Relaxed structures: TiNbAu

One point defect at a time was put into TiNbAu: Nb-on-Ti antisite; Au-on-Ti antisite; Au-on-Nb antisite. The perfect cell has 24 atoms. Its lattice was held, and the atoms relaxed.

TiNbAu (P4/nmm), relaxed in PBEsol:
{"group": "P4/nmm", "origin": 2, "cell": {"a": 3.303, "c": 9.224}, "sites": [["Au", "2c", 0.25, 0.25, 0.9106], ["Nb", "2c", 0.25, 0.25, 0.5814], ["Ti", "2c", 0.25, 0.25, 0.2418]]}

A neutral Nb-on-Ti antisite in TiNbAu (P4/nmm), 24-atom cell, relaxed in r2SCAN:
{"group": "I4mm", "cell": {"a": 6.668, "c": 18.604}, "sites": [["Au", "2a", 0, 0, 0.4541], ["Au", "2a", 0, 0, 0.9555], ["Au", "4b", 0, 0.5, 0.4549], ["Au", "8c", 0.2472, 0.2472, 0.5441], ["Nb", "2a", 0, 0, 0.1227], ["Nb", "2a", 0, 0, 0.2914], ["Nb", "2a", 0, 0, 0.7902], ["Nb", "4b", 0, 0.5, 0.291], ["Nb", "8c", 0.2494, 0.2494, 0.2089], ["Ti", "2a", 0, 0, 0.6214], ["Ti", "4b", 0, 0.5, 0.121], ["Ti", "8c", 0.2495, 0.2495, 0.8797]]}

A neutral Nb-on-Ti antisite in TiNbAu (P4/nmm), 24-atom cell, relaxed in PBEsol:
{"group": "I4mm", "cell": {"a": 6.606, "c": 18.448}, "sites": [["Au", "2a", 0, 0, 0.4544], ["Au", "2a", 0, 0, 0.9561], ["Au", "4b", 0, 0.5, 0.4552], ["Au", "8c", 0.2471, 0.2471, 0.5438], ["Nb", "2a", 0, 0, 0.1228], ["Nb", "2a", 0, 0, 0.2915], ["Nb", "2a", 0, 0, 0.7905], ["Nb", "4b", 0, 0.5, 0.2911], ["Nb", "8c", 0.2497, 0.2497, 0.2088], ["Ti", "2a", 0, 0, 0.6218], ["Ti", "4b", 0, 0.5, 0.1212], ["Ti", "8c", 0.2494, 0.2494, 0.8794]]}

A neutral Au-on-Ti antisite in TiNbAu (P4/nmm), 24-atom cell, relaxed in r2SCAN:
{"group": "I4mm", "cell": {"a": 6.668, "c": 18.604}, "sites": [["Au", "2a", 0, 0, 0.1301], ["Au", "2a", 0, 0, 0.4565], ["Au", "2a", 0, 0, 0.9528], ["Au", "4b", 0, 0.5, 0.4543], ["Au", "8c", 0.2491, 0.2491, 0.5442], ["Nb", "2a", 0, 0, 0.2924], ["Nb", "2a", 0, 0, 0.7929], ["Nb", "4b", 0, 0.5, 0.2889], ["Nb", "8c", 0.2437, 0.2437, 0.7097], ["Ti", "2a", 0, 0, 0.6219], ["Ti", "4b", 0, 0.5, 0.1186], ["Ti", "8c", 0.2476, 0.2476, 0.3786]]}

A neutral Au-on-Ti antisite in TiNbAu (P4/nmm), 24-atom cell, relaxed in PBEsol:
{"group": "I4mm", "cell": {"a": 6.606, "c": 18.448}, "sites": [["Au", "2a", 0, 0, 0.1296], ["Au", "2a", 0, 0, 0.4567], ["Au", "2a", 0, 0, 0.9534], ["Au", "4b", 0, 0.5, 0.4548], ["Au", "8c", 0.2491, 0.2491, 0.5437], ["Nb", "2a", 0, 0, 0.2919], ["Nb", "2a", 0, 0, 0.7934], ["Nb", "4b", 0, 0.5, 0.2894], ["Nb", "8c", 0.2436, 0.2436, 0.7096], ["Ti", "2a", 0, 0, 0.6219], ["Ti", "4b", 0, 0.5, 0.1189], ["Ti", "8c", 0.2479, 0.2479, 0.3785]]}

A neutral Au-on-Nb antisite in TiNbAu (P4/nmm), 24-atom cell, relaxed in r2SCAN:
{"group": "I4mm", "cell": {"a": 6.668, "c": 18.604}, "sites": [["Au", "2a", 0, 0, 0.2961], ["Au", "2a", 0, 0, 0.4562], ["Au", "2a", 0, 0, 0.9542], ["Au", "4b", 0, 0.5, 0.4546], ["Au", "8c", 0.2469, 0.2469, 0.0448], ["Nb", "2a", 0, 0, 0.7882], ["Nb", "4b", 0, 0.5, 0.2918], ["Nb", "8c", 0.2446, 0.2446, 0.7082], ["Ti", "2a", 0, 0, 0.1233], ["Ti", "2a", 0, 0, 0.6168], ["Ti", "4b", 0, 0.5, 0.1209], ["Ti", "8c", 0.2474, 0.2474, 0.8797]]}

A neutral Au-on-Nb antisite in TiNbAu (P4/nmm), 24-atom cell, relaxed in PBEsol:
{"group": "I4mm", "cell": {"a": 6.606, "c": 18.448}, "sites": [["Au", "2a", 0, 0, 0.295], ["Au", "2a", 0, 0, 0.4562], ["Au", "2a", 0, 0, 0.955], ["Au", "4b", 0, 0.5, 0.4551], ["Au", "8c", 0.2471, 0.2471, 0.0446], ["Nb", "2a", 0, 0, 0.7891], ["Nb", "4b", 0, 0.5, 0.292], ["Nb", "8c", 0.2444, 0.2444, 0.708], ["Ti", "2a", 0, 0, 0.1238], ["Ti", "2a", 0, 0, 0.6172], ["Ti", "4b", 0, 0.5, 0.121], ["Ti", "8c", 0.2473, 0.2473, 0.8794]]}
